Relaxed crystal structures

AuSeO3 (P-1), relaxed in HSE06+D3:
{"group": "P-1", "cell": {"a": 4.442, "b": 4.845, "c": 7.451, "alpha": 79.96, "beta": 79.89, "gamma": 86.37}, "sites": [["Au", "1a", 0, 0, 0], ["Au", "1b", 0, 0, 0.5], ["Se", "2i", 0.4626, 0.6131, 0.2459], ["O", "2i", 0.1887, 0.6384, 0.1051], ["O", "2i", 0.2635, 0.6663, 0.4486], ["O", "2i", 0.3846, 0.0596, 0.8221]]}

PdSeO4 (C2/c), relaxed in HSE06+D3:
{"group": "C2/c", "cell": {"a": 8.246, "b": 5.024, "c": 8.206, "beta": 93.22}, "sites": [["Pd", "4c", 0.25, 0.25, 0], ["Se", "4e", 0, 0.0602, 0.25], ["O", "8f", 0.0279, 0.2487, 0.0898], ["O", "8f", 0.1633, 0.1238, 0.781]]}

Ho2O2Se (P-3m1), relaxed in HSE06+D3:
{"group": "P-3m1", "cell": {"a": 3.758, "c": 6.682}, "sites": [["Ho", "2d", "1/3", "2/3", 0.2906], ["O", "2d", "1/3", "2/3", 0.626], ["Se", "1a", 0, 0, 0]]}
